Relaxed structures: Si0.125Ge0.875/Si0.78125Ge0.21875 on Si(001)

Each layer is strained to the substrate's lattice, and an alloy is one quasirandom cell.

A superlattice of the two layers (Ge50Si46), relaxed in r2SCAN:
96
Lattice="7.682 0 0 0 7.682 0 0 0 33.7864" pbc="T T T"
Si 0.021 0.012 0.725
Ge 3.817 0.002 0.698
Ge 3.846 3.838 0.673
Ge 7.677 3.829 0.689
Si 1.903 0.006 2.117
Ge 5.779 0.012 2.125
Ge 1.926 3.837 2.134
Ge 5.756 3.829 2.144
Ge 1.916 5.793 3.547
Ge 1.946 1.89 3.569
Ge 5.733 1.916 3.606
Ge 5.765 5.765 3.572
Ge 0.006 1.917 5.016
Si 3.831 1.913 5.016
Ge 0.005 5.765 5.024
Ge 3.835 5.768 5.011
Ge 3.839 0.026 6.446
Ge 3.835 3.814 6.441
Ge 0.001 0.006 6.477
Ge 0.004 3.835 6.472
Ge 1.929 0.008 7.916
Ge 5.752 0.009 7.914
Ge 1.925 3.832 7.921
Ge 5.756 3.831 7.919
Ge 1.944 1.917 9.388
Ge 5.738 1.913 9.393
Ge 1.921 5.764 9.358
Ge 5.761 5.768 9.364
Ge 0.004 1.892 10.83
Si 3.837 1.914 10.809
Ge 0.005 5.791 10.83
Ge 3.837 5.765 10.811
Ge 3.813 0.027 12.249
Ge 3.84 3.811 12.225
Si 0.026 0.005 12.266
Ge 0.001 3.837 12.255
Si 1.897 0.01 13.664
Ge 5.786 0.007 13.66
Ge 1.93 3.831 13.698
Ge 5.752 3.833 13.692
Ge 1.937 1.883 15.13
Ge 5.744 1.91 15.142
Ge 1.917 5.799 15.095
Ge 5.764 5.77 15.119
Si 3.842 1.885 16.551
Ge 7.68 1.919 16.585
Ge 0.005 5.763 16.579
Ge 3.836 5.801 16.559
Si 3.848 0.031 17.969
Si 7.676 0.001 17.98
Si 0.002 3.84 17.986
Ge 3.839 3.811 17.951
Si 1.919 0.028 19.308
Si 5.764 0.003 19.341
Si 1.904 3.816 19.343
Si 5.778 3.84 19.355
Si 1.914 1.908 20.703
Si 5.77 1.917 20.709
Ge 1.923 5.775 20.703
Si 5.761 5.767 20.711
Si 3.839 1.893 22.049
Si 0.004 1.914 22.075
Si 3.862 5.791 22.087
Si 7.663 5.769 22.091
Si 7.679 0.005 23.448
Si 0.022 3.839 23.428
Ge 3.819 3.831 23.438
Si 3.845 0.013 23.458
Si 1.912 0.019 24.808
Si 5.77 0.025 24.813
Si 1.892 3.822 24.833
Ge 5.793 3.819 24.841
Si 1.887 1.914 26.192
Si 5.794 1.889 26.215
Ge 1.913 5.768 26.218
Ge 5.768 5.798 26.243
Si 0.001 1.91 27.596
Ge 3.84 1.892 27.57
Si 0.005 5.77 27.646
Si 3.836 5.785 27.623
Si 0.003 0.011 28.983
Si 7.676 3.829 28.972
Ge 3.847 3.853 29.007
Si 3.838 7.669 28.998
Si 1.916 0.024 30.338
Si 5.767 0.001 30.347
Si 1.883 3.815 30.356
Si 5.799 3.838 30.388
Si 1.911 1.913 31.722
Si 5.771 1.904 31.728
Ge 1.903 5.766 31.726
Si 5.78 5.776 31.731
Si 0.003 1.884 33.097
Si 3.838 1.915 33.063
Si 3.863 5.766 33.08
Si 7.661 5.797 33.135
